Relaxed structures from a DFT study of interstitial O at the coincidence interface of CoAl(110) with Si-terminated 3C-SiC(111)

They can include metastable forms and reference structures, such as a clean host or a free molecule. Learned potentials proposed many of the starting structures, and made any amorphous part.

A periodic cell (Al64Co64O), relaxed in r2SCAN:
129
Lattice="11.2928 0 0 0 11.2928 0 0 0 11.2928" pbc="T T T"
O 1.417 0.013 -0.001
Co 3.221 0.003 -0.001
Co 5.71 0.005 -0.001
Co 8.416 0.005 -0.001
Co 10.905 0.003 -0.001
Co 2.854 2.822 -0.001
Co 11.272 2.821 -0.001
Co 5.667 2.852 -0.001
Co 8.46 2.852 -0.001
Co 0.006 5.652 -0.001
Co 2.828 5.652 -0.001
Co 5.652 5.652 -0.001
Co 8.474 5.651 -0.001
Co 2.854 8.483 -0.001
Co 5.667 8.451 -0.001
Co 8.459 8.451 -0.001
Co 11.273 8.482 -0.001
Al 1.417 1.413 1.407
Al 7.063 1.421 1.415
Al 4.297 1.45 1.444
Al 9.829 1.45 1.445
Al 1.417 4.231 1.399
Al 4.24 4.245 1.413
Al 7.063 4.249 1.416
Al 9.886 4.245 1.413
Al 1.417 7.072 1.399
Al 4.24 7.059 1.413
Al 7.063 7.054 1.416
Al 9.887 7.058 1.413
Al 1.416 9.891 1.407
Al 4.298 9.852 1.445
Al 7.063 9.882 1.415
Al 9.829 9.852 1.445
Co 2.855 0.005 2.815
Co 5.667 0.005 2.846
Co 8.46 0.005 2.847
Co 11.273 0.005 2.815
Co 0.004 2.827 2.821
Co 2.83 2.827 2.821
Co 5.662 2.842 2.836
Co 8.465 2.842 2.836
Co 0.01 5.651 2.82
Co 2.824 5.651 2.82
Co 5.649 5.651 2.827
Co 8.478 5.651 2.827
Co 0.004 8.476 2.822
Co 2.829 8.476 2.821
Co 5.662 8.461 2.837
Co 8.465 8.46 2.837
Al 1.417 1.404 4.225
Al 4.24 1.418 4.239
Al 7.063 1.422 4.244
Al 9.887 1.418 4.239
Al 1.417 4.237 4.232
Al 4.234 4.241 4.235
Al 7.063 4.248 4.242
Al 9.893 4.241 4.236
Al 1.417 7.066 4.232
Al 4.234 7.062 4.236
Al 7.063 7.055 4.242
Al 9.893 7.061 4.236
Al 1.417 9.899 4.225
Al 4.24 9.884 4.239
Al 7.063 9.881 4.244
Al 9.887 9.884 4.239
Co 0.006 0.005 5.646
Co 2.828 0.005 5.646
Co 5.652 0.005 5.646
Co 8.474 0.005 5.646
Co 0.01 2.825 5.646
Co 2.824 2.825 5.646
Co 5.649 2.833 5.646
Co 8.477 2.833 5.646
Co 0.01 5.651 5.646
Co 2.824 5.651 5.646
Co 5.646 5.651 5.646
Co 8.481 5.651 5.646
Co 0.01 8.477 5.646
Co 2.824 8.477 5.646
Co 5.649 8.47 5.646
Co 8.477 8.47 5.646
Al 7.063 1.422 7.048
Al 7.063 4.248 7.049
Al 7.063 7.055 7.049
Al 7.063 9.881 7.048
Al 1.417 1.404 7.066
Al 4.24 1.418 7.052
Al 9.886 1.418 7.053
Al 1.417 4.237 7.06
Al 4.234 4.241 7.056
Al 9.893 4.241 7.056
Al 1.417 7.066 7.06
Al 4.234 7.062 7.056
Al 9.893 7.061 7.056
Al 1.417 9.899 7.066
Al 4.24 9.884 7.052
Al 9.886 9.884 7.052
Co 5.667 0.005 8.445
Co 8.459 0.005 8.445
Co 2.854 0.005 8.476
Co 11.272 0.005 8.476
Co 0.004 2.827 8.47
Co 2.83 2.827 8.47
Co 5.661 2.842 8.455
Co 8.465 2.842 8.455
Co 0.01 5.651 8.472
Co 2.824 5.651 8.472
Co 5.649 5.651 8.464
Co 8.477 5.651 8.464
Co 0.004 8.476 8.47
Co 2.829 8.476 8.47
Co 5.662 8.461 8.455
Co 8.465 8.461 8.455
Al 4.297 1.45 9.847
Al 9.829 1.45 9.847
Al 4.298 9.852 9.846
Al 9.829 9.852 9.847
Al 1.417 1.413 9.884
Al 7.063 1.421 9.877
Al 1.417 4.231 9.893
Al 4.24 4.245 9.879
Al 7.063 4.249 9.875
Al 9.886 4.245 9.879
Al 1.417 7.072 9.893
Al 4.24 7.059 9.879
Al 7.063 7.054 9.875
Al 9.887 7.058 9.879
Al 1.417 9.891 9.884
Al 7.063 9.882 9.876

A periodic cell (Al64Co64O), relaxed in r2SCAN:
129
Lattice="11.2928 0 0 0 11.2928 0 0 0 11.2928" pbc="T T T"
Co 2.848 2.812 0.006
Co 11.265 2.812 0.007
Co 2.824 5.634 0.001
Co 11.291 5.634 0.001
Co 0.004 8.459 0.002
Co 2.818 8.459 0.002
Co 2.823 11.283 0
Co 11.291 11.283 0.001
Al 1.411 1.405 1.416
Al 4.292 1.366 1.377
Al 7.057 1.396 1.407
Al 9.823 1.366 1.377
Al 1.411 4.221 1.414
Al 7.057 4.228 1.407
Al 4.292 4.257 1.377
Al 9.823 4.257 1.377
Al 1.411 7.038 1.424
Al 4.234 7.052 1.409
Al 7.057 7.056 1.406
Al 9.88 7.052 1.409
Al 1.411 9.879 1.423
Al 4.234 9.866 1.409
Al 7.057 9.861 1.406
Al 9.881 9.866 1.409
O 1.411 2.829 2.823
Co 3.215 2.81 2.823
Co 5.704 2.811 2.822
Co 8.41 2.811 2.823
Co 10.899 2.81 2.823
Co 2.849 5.63 2.822
Co 11.265 5.629 2.823
Co 5.661 5.659 2.823
Co 8.453 5.659 2.823
Co 0 8.459 2.823
Co 2.822 8.46 2.823
Co 5.646 8.459 2.823
Co 8.469 8.459 2.823
Co 2.847 11.29 2.823
Co 5.661 11.258 2.822
Co 8.453 11.258 2.823
Co 11.268 11.29 2.823
Al 1.41 1.406 4.229
Al 7.057 1.396 4.238
Al 1.411 4.221 4.231
Al 7.057 4.228 4.238
Al 1.411 7.038 4.222
Al 4.234 7.052 4.236
Al 7.057 7.056 4.239
Al 9.88 7.052 4.236
Al 1.411 9.879 4.222
Al 4.234 9.866 4.236
Al 7.057 9.861 4.24
Al 9.881 9.866 4.236
Al 4.292 1.366 4.268
Al 9.823 1.366 4.268
Al 4.291 4.257 4.268
Al 9.823 4.257 4.268
Co 2.849 2.812 5.638
Co 11.266 2.812 5.639
Co 2.824 5.634 5.644
Co 11.291 5.634 5.645
Co 0.004 8.459 5.643
Co 2.818 8.459 5.643
Co 2.823 11.283 5.645
Co 11.291 11.283 5.645
Co 5.661 2.812 5.67
Co 8.454 2.812 5.67
Co 5.656 5.649 5.66
Co 8.459 5.649 5.66
Co 5.643 8.459 5.65
Co 8.472 8.459 5.651
Co 5.656 11.268 5.66
Co 8.459 11.268 5.66
Al 1.411 1.413 7.049
Al 1.411 4.211 7.049
Al 4.234 1.399 7.062
Al 7.057 1.395 7.067
Al 9.881 1.399 7.062
Al 4.234 4.226 7.062
Al 7.057 4.229 7.067
Al 9.881 4.225 7.062
Al 1.411 7.044 7.055
Al 4.228 7.048 7.059
Al 9.887 7.048 7.059
Al 7.057 7.055 7.066
Al 1.411 9.873 7.055
Al 4.228 9.869 7.059
Al 7.057 9.862 7.066
Al 9.887 9.869 7.059
Co 0 2.812 8.469
Co 2.822 2.812 8.469
Co 5.646 2.812 8.469
Co 8.469 2.812 8.469
Co 0.004 5.632 8.469
Co 2.818 5.632 8.469
Co 5.643 5.64 8.469
Co 8.472 5.64 8.469
Co 0.004 8.459 8.469
Co 2.818 8.458 8.469
Co 5.64 8.459 8.469
Co 8.475 8.459 8.469
Co 0.004 11.285 8.469
Co 2.818 11.285 8.469
Co 5.643 11.277 8.469
Co 8.472 11.277 8.469
Al 1.411 1.413 9.889
Al 4.234 1.399 9.876
Al 7.057 1.395 9.871
Al 9.88 1.399 9.876
Al 1.411 4.211 9.889
Al 4.234 4.225 9.876
Al 7.057 4.229 9.871
Al 9.88 4.226 9.876
Al 1.411 7.044 9.883
Al 4.228 7.048 9.879
Al 9.887 7.048 9.879
Al 7.057 7.055 9.872
Al 1.411 9.873 9.883
Al 4.228 9.869 9.879
Al 7.057 9.862 9.872
Al 9.887 9.869 9.879
Co 5.661 2.812 11.268
Co 8.453 2.812 11.268
Co 5.655 5.649 11.278
Co 8.459 5.649 11.278
Co 5.643 8.459 11.288
Co 8.471 8.459 11.288
Co 5.655 11.268 11.278
Co 8.459 11.268 11.278

A periodic cell (Al56C44Co56OSi44), relaxed in r2SCAN with the first 38 atoms held:
201
Lattice="0 7.9847 0 -11.2921 0 0 0.1708 -0.1294 24.3483" pbc="T T T"
Si 0.105 0.045 20.865
Si -2.944 0.818 20.909
Si -6.07 1.523 20.889
Si -9.134 2.209 20.886
Si -0.865 2.932 20.891
Si -3.974 3.649 20.881
Si -7.078 4.422 20.903
Si -10.122 5.13 20.873
Si -1.914 5.816 20.918
Si -8.123 7.303 20.899
Si -5.025 6.6 21.01
C -8.781 3.946 21.422
C -7.77 1.037 21.523
C -10.834 1.752 21.477
C -2.584 2.525 21.512
C -5.688 3.203 21.549
C -0.515 4.695 21.541
C -9.86 6.859 21.543
C -1.639 7.537 21.529
C -4.68 0.401 21.557
C -6.773 6.158 21.57
C -3.655 5.357 21.682
Al -9.372 -0.124 23.339
Co -5.13 1.89 23.32
Co -10.761 5.861 23.276
Co -2.365 6.054 23.301
Al -6.524 7.85 23.35
Al -3.747 -0.022 23.426
Al -0.927 0.012 23.413
Co -7.895 1.794 23.425
Al -9.284 3.845 23.379
Al -6.412 3.842 23.447
Al -0.85 3.897 23.417
Al -3.637 3.96 23.441
Co -7.697 5.817 23.408
Co -10.766 1.88 23.47
Co -2.351 2.011 23.466
Co -5.023 5.9 23.478
Co -10.915 0.015 1.029
Co -8.101 0.003 1.036
Co -5.29 0.049 1.04
Co -2.459 0.068 1.046
Al -9.501 2.01 1.017
Al -6.676 2.008 1.022
Al -3.875 2.046 1.038
Al -1.045 2.05 1.037
Co -10.911 4.038 1.025
Co -8.078 3.99 1.025
Al -9.492 6.004 0.953
Al -6.66 6.009 1.048
Al -3.847 6.05 1.047
Al -1.04 6.048 0.972
Co -5.243 4.006 1.064
Co -2.439 4.075 1.066
Al -9.507 0.024 3.007
Al -6.692 0.03 3.022
Al -3.864 0.042 3.028
Al -1.032 0.036 3.014
Co -10.916 2.033 3.024
Co -8.099 2.024 3.026
Co -5.273 2.028 3.035
Co -2.445 2.037 3.035
Al -9.504 4.025 3.009
Al -6.684 4.017 3.024
Al -3.853 4.033 3.037
Al -1.029 4.04 3.02
Co -10.911 6.022 3
Co -8.098 6.01 3.015
Co -5.271 6.023 3.033
Co -2.442 6.039 3.022
Co -10.918 0.037 5.005
Co -8.1 0.033 5.009
Co -5.277 0.034 5.014
Co -2.448 0.036 5.013
Al -9.51 2.032 5.016
Al -6.688 2.03 5.021
Al -3.861 2.031 5.026
Al -1.039 2.033 5.02
Co -10.918 4.028 5.01
Co -8.099 4.026 5.013
Co -5.275 4.026 5.017
Co -2.446 4.028 5.016
Al -9.51 6.021 5.005
Al -6.689 6.021 5.013
Al -3.86 6.024 5.014
Al -1.033 6.024 5.006
Al -9.512 0.037 6.994
Al -6.686 0.037 6.998
Al -3.869 0.036 6.996
Al -1.043 0.036 6.995
Co -10.927 2.037 7.013
Co -8.103 2.036 7.009
Co -5.278 2.033 7.016
Co -2.453 2.025 7.025
Al -9.515 4.031 7.007
Al -6.691 4.027 7.005
Al -3.862 4.019 7.006
Al -1.039 4.023 7.009
Co -10.92 6.023 6.993
Co -8.098 6.027 7.002
Co -5.277 6.018 7.001
Co -2.452 6.018 6.992
Co -10.929 0.025 8.948
Co -5.275 0.037 8.963
Co -2.473 0.021 8.955
Co -8.092 0.051 8.958
Al -9.549 2.035 9.019
Al -6.695 2.034 9.033
Co -10.924 4.04 8.996
Co -8.104 4.046 8.976
Co -5.279 4.019 8.978
Co -2.454 4.004 8.975
Al -9.488 6.035 9.019
Al -6.693 6.032 9.027
Al -3.866 6.017 9.004
Al -1.033 6.02 8.995
Al -3.859 2.019 9.064
Al -1.055 2.022 9.068
Al -1.167 0.011 10.922
Al -9.436 0.059 10.928
Al -6.693 4.019 10.94
Al -3.88 4.067 10.941
Co -2.396 5.979 10.944
Al -6.673 0.047 10.974
Al -3.893 -0.027 10.997
Co -5.313 2.006 11.05
Co -8.227 2.058 10.979
Al -9.49 4.032 10.981
Al -1.067 4.067 10.983
Co -10.841 5.949 10.986
Co -5.26 6.036 10.987
Co -11.013 2.142 11.088
Co -8.062 6.079 11.093
Co -2.494 1.975 11.207
O -10.962 7.71 11.949
Si -9.005 2.077 13.205
Si -1.96 5.734 13.216
Si -5.959 1.383 13.268
Si -0.854 2.762 13.297
Si -10.156 5.03 13.324
Si -4.992 6.395 13.258
Si -8.034 7.073 13.337
Si -2.868 0.677 13.355
Si -3.963 3.483 13.408
Si -7.056 4.324 13.404
Si -11.092 7.849 13.62
C -4.608 0.156 13.935
C -7.682 0.855 13.929
C -0.574 4.522 13.924
C -10.751 1.619 13.965
C -2.568 2.359 14.038
C -5.695 3.089 14.008
C -8.777 3.808 13.953
C -3.626 5.235 13.978
C -1.552 7.424 14.004
C -6.669 5.991 14.069
C -9.747 6.677 14.082
Si -4.635 0.183 15.849
Si -7.708 0.901 15.84
Si -0.56 4.543 15.835
Si -10.786 1.657 15.871
Si -2.585 2.372 15.904
Si -5.681 3.101 15.892
Si -8.762 3.82 15.853
Si -3.622 5.265 15.867
Si -6.681 6 15.917
Si -9.756 6.696 15.934
Si -1.58 7.442 15.894
C -9.432 0.456 16.491
C -1.22 1.187 16.497
C -4.311 1.908 16.495
C -7.399 2.632 16.479
C -10.476 3.376 16.478
C -2.259 4.094 16.504
C -5.327 4.816 16.532
C -8.399 5.522 16.529
C -0.214 6.254 16.497
C -3.291 6.986 16.514
C -6.346 7.722 16.519
Si -9.45 0.486 18.374
Si -1.233 1.215 18.382
Si -4.318 1.928 18.385
Si -7.401 2.655 18.372
Si -10.471 3.391 18.368
Si -2.255 4.11 18.382
Si -5.331 4.842 18.41
Si -8.415 5.551 18.398
Si -0.222 6.276 18.381
Si -3.296 7.011 18.412
Si -6.362 7.742 18.409
C 0.112 0.017 18.985
C -2.951 0.753 19.012
C -6.036 1.481 19.007
C -9.113 2.201 18.984
C -0.891 2.943 18.997
C -3.972 3.656 19.011
C -7.041 4.373 19.019
C -10.141 5.114 18.993
C -1.941 5.818 19.03
C -8.096 7.283 19.015
C -5.003 6.557 19.086

A periodic cell (Al56C44Co56OSi44), relaxed in r2SCAN with the first 38 atoms held:
201
Lattice="0 7.9847 0 -11.2921 0 0 0.1708 -0.1294 24.3483" pbc="T T T"
Si 0.105 0.045 20.865
Si -2.944 0.818 20.909
Si -6.07 1.523 20.889
Si -9.134 2.209 20.886
Si -0.865 2.932 20.891
Si -3.974 3.649 20.881
Si -7.078 4.422 20.903
Si -10.122 5.13 20.873
Si -1.914 5.816 20.918
Si -8.123 7.303 20.899
Si -5.025 6.6 21.01
C -8.781 3.946 21.422
C -7.77 1.037 21.523
C -10.834 1.752 21.477
C -2.584 2.525 21.512
C -5.688 3.203 21.549
C -0.515 4.695 21.541
C -9.86 6.859 21.543
C -1.639 7.537 21.529
C -4.68 0.401 21.557
C -6.773 6.158 21.57
C -3.655 5.357 21.682
Al -9.372 -0.124 23.339
Co -5.13 1.89 23.32
Co -10.761 5.861 23.276
Co -2.365 6.054 23.301
Al -6.524 7.85 23.35
Al -3.747 -0.022 23.426
Al -0.927 0.012 23.413
Co -7.895 1.794 23.425
Al -9.284 3.845 23.379
Al -6.412 3.842 23.447
Al -0.85 3.897 23.417
Al -3.637 3.96 23.441
Co -7.697 5.817 23.408
Co -10.766 1.88 23.47
Co -2.351 2.011 23.466
Co -5.023 5.9 23.478
Co -10.916 0.019 1.029
Co -8.102 0.007 1.036
Co -5.291 0.054 1.04
Co -2.46 0.074 1.047
Al -9.502 2.014 1.016
Al -6.677 2.013 1.022
Al -3.876 2.05 1.038
Al -1.046 2.054 1.036
Co -10.913 4.043 1.024
Co -8.079 3.994 1.024
Al -9.494 6.008 0.953
Al -6.661 6.014 1.048
Al -3.848 6.055 1.047
Al -1.041 6.053 0.971
Co -5.245 4.011 1.063
Co -2.44 4.08 1.065
Al -9.51 0.033 3.007
Al -6.694 0.039 3.022
Al -1.034 0.045 3.015
Al -3.866 0.051 3.03
Co -10.919 2.041 3.022
Co -8.102 2.033 3.025
Co -5.276 2.037 3.034
Co -2.447 2.047 3.035
Al -9.506 4.034 3.006
Al -6.687 4.027 3.023
Al -3.855 4.043 3.036
Al -1.031 4.049 3.019
Co -10.914 6.03 3
Co -8.101 6.019 3.014
Co -5.273 6.033 3.034
Co -2.443 6.048 3.022
Co -10.922 0.048 5.008
Co -8.106 0.046 5.009
Co -5.281 0.048 5.017
Co -2.449 0.049 5.017
Al -9.516 2.043 5.015
Al -6.694 2.043 5.016
Al -3.864 2.044 5.023
Al -1.039 2.044 5.017
Co -10.92 4.04 5.008
Co -8.106 4.039 5.01
Co -5.279 4.042 5.014
Co -2.448 4.042 5.014
Al -9.514 6.035 5.004
Al -6.697 6.035 5.011
Al -3.861 6.04 5.015
Al -1.034 6.039 5.006
Al -9.521 0.052 7.001
Al -6.698 0.054 7
Al -3.867 0.056 7.004
Al -1.041 0.051 7.008
Co -10.931 2.046 7.017
Co -2.449 2.042 7.016
Co -8.112 2.053 7.004
Co -5.288 2.051 7.006
Al -9.521 4.046 7.002
Al -6.703 4.046 6.997
Al -3.866 4.04 6.998
Al -1.037 4.039 6.999
Co -10.921 6.042 7.002
Co -8.112 6.043 7.003
Co -5.286 6.041 6.995
Co -2.447 6.039 6.996
Co -2.446 0.041 8.989
Co -10.926 0.051 8.995
Co -8.117 0.065 8.961
Co -5.296 0.064 8.969
Al -3.866 2.034 9.012
Al -9.553 2.055 9.02
Al -6.719 2.052 9.023
Co -10.93 4.049 8.985
Co -5.296 4.039 8.959
Co -2.44 4.018 8.961
Co -8.125 4.066 8.974
Al -1.014 6.038 9.011
Al -9.512 6.052 9.046
Al -6.713 6.053 9.016
Al -3.867 6.07 8.966
Al -1.052 2.033 9.073
Al -3.875 4.263 10.811
Al -6.726 4.037 10.928
Co -2.362 5.997 10.947
Al -1.058 -0.008 11.003
Al -9.497 0.062 10.965
Al -6.714 0.056 10.974
Co -5.348 1.961 11.017
Co -8.249 2.062 10.977
Al -9.517 4.05 10.975
Al -1.037 4.065 10.976
Co -5.296 6.069 10.966
Al -3.88 7.912 10.988
Co -2.507 1.893 11.135
Co -11.011 2.056 11.124
Co -10.852 6.055 11.097
Co -8.085 6.104 11.089
O -3.951 3.008 12.007
Si -9.021 2.072 13.2
Si -1.949 5.721 13.212
Si -5.976 1.369 13.288
Si -0.844 2.753 13.321
Si -10.165 5.05 13.301
Si -4.996 6.379 13.25
Si -8.034 7.065 13.325
Si -2.854 0.66 13.373
Si -7.044 4.303 13.408
Si -11.099 7.817 13.378
Si -3.944 3.465 13.618
C -4.607 0.15 13.924
C -7.689 0.85 13.926
C -10.753 1.587 13.934
C -8.78 3.805 13.94
C -0.569 4.517 13.93
C -3.623 5.227 13.995
C -9.747 6.696 14.043
C -1.547 7.412 13.979
C -2.537 2.335 14.1
C -5.693 3.067 14.052
C -6.669 5.979 14.063
Si -4.63 0.18 15.85
Si -7.71 0.897 15.84
Si -10.783 1.631 15.849
Si -8.768 3.817 15.843
Si -0.556 4.534 15.836
Si -2.559 2.351 15.946
Si -5.692 3.089 15.923
Si -3.617 5.271 15.884
Si -6.684 5.995 15.911
Si -9.767 6.709 15.902
Si -1.557 7.439 15.875
C -9.43 0.451 16.487
C -1.202 1.168 16.513
C -4.304 1.9 16.51
C -7.409 2.626 16.488
C -10.478 3.359 16.465
C -2.254 4.09 16.515
C -5.327 4.813 16.538
C -8.408 5.524 16.512
C -0.208 6.248 16.489
C -3.279 6.989 16.509
C -6.344 7.717 16.514
Si -9.449 0.482 18.371
Si -1.223 1.205 18.39
Si -4.316 1.922 18.394
Si -7.406 2.653 18.376
Si -10.471 3.383 18.361
Si -2.252 4.108 18.389
Si -5.333 4.841 18.414
Si -8.419 5.551 18.387
Si -0.218 6.272 18.375
Si -3.29 7.011 18.41
Si -6.362 7.74 18.407
C 0.118 0.009 18.99
C -2.946 0.751 19.016
C -6.037 1.478 19.009
C -9.115 2.196 18.986
C -0.888 2.938 18.998
C -3.972 3.654 19.014
C -7.044 4.374 19.017
C -10.141 5.108 18.988
C -1.938 5.817 19.03
C -8.095 7.28 19.012
C -5 6.557 19.085

A periodic cell (Al56C44Co56OSi44), relaxed in r2SCAN with the first 38 atoms held:
201
Lattice="0 7.9847 0 -11.2921 0 0 0.1708 -0.1294 24.3483" pbc="T T T"
Si 0.105 0.045 20.865
Si -2.944 0.818 20.909
Si -6.07 1.523 20.889
Si -9.134 2.209 20.886
Si -0.865 2.932 20.891
Si -3.974 3.649 20.881
Si -7.078 4.422 20.903
Si -10.122 5.13 20.873
Si -1.914 5.816 20.918
Si -8.123 7.303 20.899
Si -5.025 6.6 21.01
C -8.781 3.946 21.422
C -7.77 1.037 21.523
C -10.834 1.752 21.477
C -2.584 2.525 21.512
C -5.688 3.203 21.549
C -0.515 4.695 21.541
C -9.86 6.859 21.543
C -1.639 7.537 21.529
C -4.68 0.401 21.557
C -6.773 6.158 21.57
C -3.655 5.357 21.682
Al -9.372 -0.124 23.339
Co -5.13 1.89 23.32
Co -10.761 5.861 23.276
Co -2.365 6.054 23.301
Al -6.524 7.85 23.35
Al -3.747 -0.022 23.426
Al -0.927 0.012 23.413
Co -7.895 1.794 23.425
Al -9.284 3.845 23.379
Al -6.412 3.842 23.447
Al -0.85 3.897 23.417
Al -3.637 3.96 23.441
Co -7.697 5.817 23.408
Co -10.766 1.88 23.47
Co -2.351 2.011 23.466
Co -5.023 5.9 23.478
Co -5.284 0.02 1.04
Co -2.454 0.041 1.045
Al -9.496 1.981 1.014
Al -6.671 1.98 1.02
Al -3.87 2.017 1.04
Al -1.04 2.022 1.037
Co -10.906 4.011 1.024
Co -8.074 3.962 1.023
Al -9.489 5.978 0.952
Al -6.654 5.979 1.047
Al -3.841 6.021 1.046
Al -1.036 6.022 0.971
Co -10.911 7.971 1.026
Co -8.094 7.958 1.034
Co -5.238 3.975 1.061
Co -2.434 4.045 1.067
Al -3.853 -0.011 3.028
Al -1.023 -0.017 3.013
Co -10.907 1.979 3.021
Co -8.09 1.971 3.022
Co -5.263 1.974 3.033
Co -2.434 1.983 3.036
Al -9.495 3.971 3.005
Al -6.674 3.964 3.021
Al -3.842 3.978 3.035
Al -1.02 3.986 3.018
Co -10.903 5.97 2.997
Co -8.088 5.957 3.011
Co -5.26 5.969 3.031
Co -2.432 5.986 3.019
Al -9.499 7.956 3.004
Al -6.681 7.961 3.02
Al -9.499 1.952 5.014
Al -6.673 1.952 5.017
Al -3.845 1.953 5.025
Al -1.023 1.953 5.021
Co -10.905 3.949 5.007
Co -8.087 3.948 5.006
Co -5.259 3.948 5.013
Co -2.431 3.95 5.013
Al -9.498 5.945 4.998
Al -6.675 5.944 5.006
Al -3.841 5.947 5.011
Al -1.02 5.948 5.003
Co -10.906 7.943 5.004
Co -8.088 7.943 5.002
Co -5.26 7.941 5.013
Co -2.432 7.943 5.014
Co -10.91 1.925 7.022
Co -8.088 1.935 7
Co -5.257 1.93 7.012
Co -2.431 1.925 7.024
Al -9.497 3.925 6.997
Al -6.673 3.924 6.996
Al -3.84 3.919 7.003
Al -1.022 3.919 7.001
Co -10.908 5.924 6.988
Co -8.086 5.929 6.979
Co -5.25 5.919 6.989
Co -2.428 5.916 6.995
Al -9.5 7.922 6.994
Al -6.67 7.922 6.989
Al -3.839 7.921 7
Al -1.023 7.921 7.004
Co -8.083 7.895 8.944
Al -9.514 1.906 9.034
Al -6.69 1.903 9.022
Co -10.917 3.893 8.971
Co -8.088 3.909 8.954
Co -5.248 3.894 8.969
Co -2.422 3.88 8.976
Al -9.497 5.896 8.988
Al -6.652 5.898 8.972
Al -3.835 5.896 9.003
Al -1.001 5.895 9.005
Co -10.911 7.891 8.99
Co -5.247 7.9 8.952
Co -2.429 7.885 8.976
Al -3.833 1.895 9.056
Al -1.027 1.891 9.085
Al -6.652 3.844 10.934
Al -3.841 3.92 10.931
Co -8.035 5.741 10.873
Co -2.363 5.859 10.944
Al -9.499 7.888 10.942
Al -6.609 7.894 10.929
Co -5.312 1.869 11.026
Co -8.201 1.956 11.018
Al -9.517 3.872 10.956
Al -1.029 3.925 10.974
Co -10.823 5.862 11.024
Co -5.241 5.89 10.976
Al -3.849 7.824 10.984
Al -1.05 7.818 11.006
Co -2.46 1.825 11.162
Co -10.984 1.866 11.175
O -8.029 7.279 11.97
Si -9.039 2.14 13.239
Si -1.957 5.76 13.204
Si -2.895 0.71 13.329
Si -5.975 1.442 13.262
Si -0.866 2.798 13.332
Si -10.185 5.1 13.268
Si -4.998 6.433 13.26
Si -11.114 -0.057 13.384
Si -3.976 3.548 13.417
Si -7.075 4.383 13.387
Si -8.042 7.229 13.636
C -4.63 0.198 13.932
C -8.798 3.879 13.938
C -0.579 4.566 13.928
C -7.687 0.979 14.031
C -10.767 1.665 13.976
C -2.588 2.394 14.028
C -5.71 3.152 14.004
C -3.632 5.287 13.99
C -9.775 6.759 14.046
C -1.56 7.468 13.953
C -6.694 6.049 14.076
Si -4.645 0.22 15.846
Si -8.779 3.871 15.846
Si -0.566 4.575 15.832
Si -7.715 0.983 15.906
Si -10.799 1.683 15.87
Si -2.595 2.403 15.898
Si -5.691 3.148 15.891
Si -3.623 5.308 15.87
Si -6.685 6.035 15.935
Si -9.798 6.756 15.921
Si -1.574 7.484 15.856
C -9.445 0.498 16.505
C -1.229 1.218 16.491
C -4.323 1.945 16.491
C -7.406 2.702 16.507
C -10.485 3.408 16.475
C -2.266 4.125 16.501
C -5.33 4.857 16.537
C -8.421 5.574 16.514
C -0.229 6.29 16.489
C -3.288 7.028 16.501
C -6.355 7.761 16.53
Si -9.46 0.509 18.383
Si -1.24 1.234 18.377
Si -4.323 1.95 18.383
Si -7.406 2.692 18.387
Si -10.476 3.411 18.366
Si -2.26 4.128 18.379
Si -5.334 4.866 18.415
Si -8.427 5.581 18.393
Si -0.231 6.298 18.377
Si -3.295 7.035 18.404
Si -6.365 7.765 18.418
C 0.104 0.035 18.987
C -2.955 0.774 19.01
C -6.041 1.504 19.009
C -9.118 2.222 18.988
C -0.895 2.96 18.995
C -3.977 3.675 19.011
C -7.047 4.405 19.023
C -10.149 5.134 18.99
C -1.946 5.836 19.027
C -8.101 7.304 19.016
C -5.002 6.579 19.085
